Relaxed surfaces of Y2PtAs2 (R-3m)

Miller indices refer to the conventional cell with roughly a = 4.2 Å, c = 42.8 Å. A slab's termination, or an adsorbate's site, needn't be the most stable one. Unless it was free, the lattice is the bulk crystal's, which may come from another functional.

A (1 0 -1 10) slab (16 As, 8 Pt and 16 Y atoms), relaxed in r2SCAN:
40
Lattice="4.2255 0 0 0 18.8373 0 0 0 24.7411" pbc="T T F"
As 0 1.48 7.624
As 0 16.214 8.046
Y 2.113 18.257 8.041
Pt 2.113 6.82 8.152
As 0 7.907 8.312
As 0 12.12 8.299
Pt 2.113 2.503 8.42
Y 0 4.647 8.359
Y 2.113 14.218 8.366
Y 2.113 10.12 8.531
As 2.113 3.833 10.479
Pt 0 9.132 10.524
Y 0 1.65 10.642
Y 2.113 6.983 10.933
As 2.113 18.461 10.873
Y 0 16.432 10.993
Y 0 12.318 11.236
As 2.113 14.364 11.174
Pt 0 4.784 11.307
As 2.113 10.056 11.484
As 0 6.292 13.257
Pt 2.113 11.564 13.434
Y 2.113 4.031 13.506
As 0 1.984 13.567
Y 2.113 18.753 13.748
Y 0 9.365 13.809
As 0 16.724 13.868
Y 2.113 14.698 14.099
Pt 2.113 7.216 14.217
As 0 12.516 14.262
Y 0 6.228 16.21
Pt 0 13.845 16.321
Y 0 2.131 16.375
As 2.113 4.229 16.442
As 2.113 8.442 16.429
Y 2.113 11.701 16.382
Pt 0 9.528 16.589
As 2.113 0.134 16.695
Y 0 16.929 16.7
As 2.113 14.868 17.117

A (10-17) slab (32 As, 16 Pt and 32 Y atoms), relaxed in r2SCAN:
80
Lattice="8.451 0 0 -2.1128 16.7022 0 0 0 27.8802" pbc="T T F"
Y 0 0.346 8.037
Pt 2.101 2.342 8.016
Pt 6.351 2.343 8.015
As 0 3.309 8.374
As 4.226 3.371 8.383
Y 2.117 5.376 8.98
Y 6.334 5.375 8.981
As 0 7.387 9.076
As 4.226 7.384 9.097
Y 2.113 9.367 9.498
Y 6.339 9.365 9.495
As 0.005 11.381 9.474
As 4.221 11.382 9.471
As -0.017 15.485 9.45
As 4.242 15.486 9.451
Y 2.113 13.348 9.742
Y 6.338 13.321 9.752
Pt 2.112 16.286 10.592
Y 2.169 1.833 10.718
Y 6.282 1.833 10.717
Pt 6.338 16.238 10.726
Pt 0 4.028 10.778
Pt 4.226 4.099 10.818
As 2.099 4.822 11.876
As 6.352 4.821 11.877
Y 0 7.062 12.009
Y 4.226 7.066 12.021
As 2.112 9.102 12.303
As 6.34 9.105 12.3
Y -0.002 11.164 12.417
Y 4.228 11.156 12.422
As 2.115 13.189 12.572
As 6.337 13.236 12.571
Y 0.045 15.272 12.646
Y 4.182 15.272 12.648
As 0 0.847 12.775
As 4.226 0.763 12.762
Pt 2.13 1.485 13.845
Pt 6.322 1.488 13.843
Y 0.003 3.741 13.948
Y 4.223 3.742 13.932
Pt 2.096 5.998 14.035
Pt 6.355 5.995 14.038
As 4.226 6.637 15.105
As 0 6.72 15.119
Y 2.068 8.913 15.234
Y 6.382 8.914 15.232
As 4.227 10.949 15.31
As -0.002 10.996 15.308
Y 2.115 13.022 15.463
Y 6.336 13.029 15.459
As 0.001 15.083 15.578
As 4.224 15.08 15.58
Y -0.001 0.418 15.859
Y 4.226 0.421 15.871
As 2.126 2.662 16.004
As 6.325 2.662 16.003
Pt 0 3.384 17.063
Pt 4.226 3.455 17.102
Y 2.057 5.65 17.162
Y 6.395 5.65 17.163
Pt 4.225 7.947 17.154
Pt 0.001 7.9 17.289
Y -0.001 10.837 18.138
Y 4.226 10.865 18.128
As 2.129 8.7 18.43
As 6.322 8.699 18.429
As 2.108 12.804 18.406
As 6.343 12.803 18.409
Y 0 14.818 18.382
Y 4.225 14.821 18.385
As 0 0.099 18.783
As 4.225 0.096 18.804
Y 2.108 2.107 18.9
Y 6.342 2.108 18.899
As 0 4.112 19.497
As 4.225 4.174 19.506
Y 4.226 7.137 19.843
Pt 2.125 5.141 19.864
Pt 6.326 5.14 19.865
